Relaxed surfaces of YbNi2As2 (P4/nmm)

Miller indices refer to the conventional cell with roughly a = 4.1 Å, c = 9.4 Å. A slab's termination, or an adsorbate's site, needn't be the most stable one. Unless it was free, the lattice is the bulk crystal's, which may come from another functional.

A (112) slab (20 As, 20 Ni and 10 Yb atoms), relaxed in r2SCAN:
50
Lattice="5.8019 0 0 0 11.0601 0 0 0 26.3857" pbc="T T F"
As 1.599 2.475 7.801
As 4.203 2.475 7.801
Ni 0 4.064 7.95
As 0 9.718 7.852
Yb 2.901 10.691 8.311
Yb 2.901 5.268 8.428
Ni 0 0.878 8.688
Ni 1.251 7.96 8.702
Ni 4.551 7.96 8.702
As 0 6.049 8.995
Ni 2.901 2.661 9.853
As 2.901 8.264 10.252
As 1.436 0.991 10.57
As 4.366 0.991 10.57
Yb 0 3.645 10.717
Ni 1.465 6.427 10.882
Ni 4.337 6.427 10.882
Yb 0 9.334 10.878
As 2.901 4.559 11.3
Ni 2.901 10.343 11.32
Ni 0 1.148 12.441
As 0 6.822 12.713
Yb 2.901 2.16 13.094
Ni 1.46 4.973 13.193
Ni 4.342 4.973 13.193
As 1.474 10.503 13.193
As 4.327 10.503 13.193
Yb 2.901 7.786 13.291
As 0 3.124 13.673
Ni 0 8.798 13.945
As 2.901 5.387 15.086
Ni 2.901 10.663 15.066
Yb 0 0.612 15.508
Ni 1.465 3.519 15.503
Ni 4.337 3.519 15.503
Yb 0 6.301 15.669
As 1.436 8.955 15.816
As 4.366 8.955 15.816
As 2.901 1.682 16.134
Ni 2.901 7.285 16.533
As 0 3.897 17.39
Ni 1.251 1.986 17.684
Ni 4.551 1.986 17.684
Ni 0 9.068 17.698
Yb 2.901 4.678 17.958
Yb 2.901 10.315 18.075
Ni 0 5.882 18.436
As 0 0.228 18.534
As 1.599 7.471 18.585
As 4.203 7.471 18.585

A (101) slab (12 As, 12 Ni and 6 Yb atoms), relaxed in r2SCAN:
30
Lattice="4.1025 0 0 0 10.271 0 0 0 26.5286" pbc="T T F"
Yb 1.026 1.801 7.943
As 3.077 3.965 8.173
Ni 1.026 4.865 8.9
Ni 1.026 9.102 9.093
As 3.077 10.202 9.064
Ni 3.077 2.205 9.938
As 1.026 6.967 9.933
As 1.026 3.195 10.45
Ni 3.077 8.191 10.45
Yb 3.077 5.236 11.31
Yb 1.026 0.171 11.461
Ni 1.026 7.407 12.24
As 3.077 2.278 12.314
Ni 1.026 3.339 12.792
As 3.077 8.493 12.847
Ni 3.077 0.377 13.737
As 1.026 5.494 13.681
As 1.026 1.439 14.215
Ni 3.077 6.58 14.288
Yb 3.077 3.546 15.068
Yb 1.026 8.752 15.219
As 3.077 0.521 16.078
Ni 1.026 5.796 16.078
Ni 1.026 1.511 16.59
As 3.077 7.02 16.595
Ni 3.077 4.885 17.436
As 1.026 3.786 17.465
Ni 3.077 9.122 17.629
As 1.026 10.022 18.355
Yb 3.077 1.915 18.586

A (100) slab (12 As, 12 Ni and 6 Yb atoms), relaxed in r2SCAN:
30
Lattice="4.1025 0 0 0 9.4161 0 0 0 25.4963" pbc="T T F"
As 3.077 4.79 7.226
As 1.026 1.215 7.639
Ni 1.026 3.623 7.563
Yb 1.026 7.07 7.746
Ni 3.077 0.175 8.076
Ni 3.077 5.762 9.493
Yb 3.077 2.455 9.644
As 1.026 4.676 9.573
Ni 1.026 9.406 9.696
As 3.077 8.101 9.802
As 1.026 1.274 11.722
Ni 1.026 3.602 11.706
As 3.077 4.754 11.679
Yb 1.026 7.006 11.762
Ni 3.077 9.411 11.771
Ni 1.026 0.005 13.726
Yb 3.077 2.41 13.734
As 1.026 4.662 13.818
Ni 3.077 5.814 13.791
As 3.077 8.142 13.775
As 1.026 1.315 15.694
Ni 3.077 0.01 15.801
As 3.077 4.74 15.924
Yb 1.026 6.961 15.852
Ni 1.026 3.654 16.003
Ni 1.026 9.241 17.42
Yb 3.077 2.346 17.75
Ni 3.077 5.793 17.933
As 3.077 8.201 17.858
As 1.026 4.626 18.27

A (201) slab (24 As, 24 Ni and 12 Yb atoms), relaxed in r2SCAN:
60
Lattice="4.1025 0 0 0 19.2739 0 0 0 27.2656" pbc="T T F"
As 3.077 0.631 8.022
As 3.077 13.552 8.213
Ni 1.026 18.793 8.181
As 1.026 4.173 8.281
Ni 3.077 2.985 8.391
Yb 1.026 11.367 8.376
Ni 1.026 14.58 8.762
Yb 3.077 6.231 9.271
As 1.026 16.856 9.392
Ni 3.077 18.166 9.662
As 3.077 9.704 9.776
Yb 1.026 1.368 10.129
Ni 1.026 8.645 10.065
Ni 3.077 12.132 10.267
As 3.077 3.532 10.585
As 1.026 13.207 10.58
Ni 1.026 4.594 10.716
Yb 3.077 15.386 11.043
As 1.026 6.82 11.469
Ni 3.077 8.11 11.647
Ni 1.026 17.733 11.587
As 3.077 18.974 11.891
Yb 1.026 10.458 12.214
Ni 3.077 1.977 12.387
As 1.026 3.114 12.612
As 3.077 12.672 12.589
Ni 1.026 13.813 12.848
Yb 3.077 5.345 13.167
As 1.026 16.093 13.313
Ni 3.077 17.318 13.597
Ni 1.026 7.663 13.669
As 3.077 8.888 13.952
Yb 1.026 0.363 14.099
Ni 3.077 11.168 14.418
As 3.077 2.594 14.654
As 1.026 12.309 14.676
Ni 1.026 3.73 14.878
Yb 3.077 14.524 15.052
As 1.026 6.007 15.375
Ni 1.026 16.871 15.619
Ni 3.077 7.249 15.679
As 3.077 18.161 15.797
Yb 1.026 9.595 16.222
Ni 3.077 1.114 16.55
As 1.026 2.176 16.68
As 3.077 11.774 16.685
Ni 1.026 12.849 16.999
Yb 3.077 4.34 17.137
Ni 3.077 16.336 17.201
As 1.026 15.277 17.49
Ni 1.026 6.815 17.604
As 3.077 8.125 17.874
Yb 1.026 18.75 17.995
Ni 3.077 10.402 18.503
Ni 1.026 2.723 18.875
Yb 3.077 13.614 18.889
As 3.077 1.534 18.984
Ni 3.077 6.188 19.085
As 1.026 11.43 19.052
As 1.026 5.077 19.244
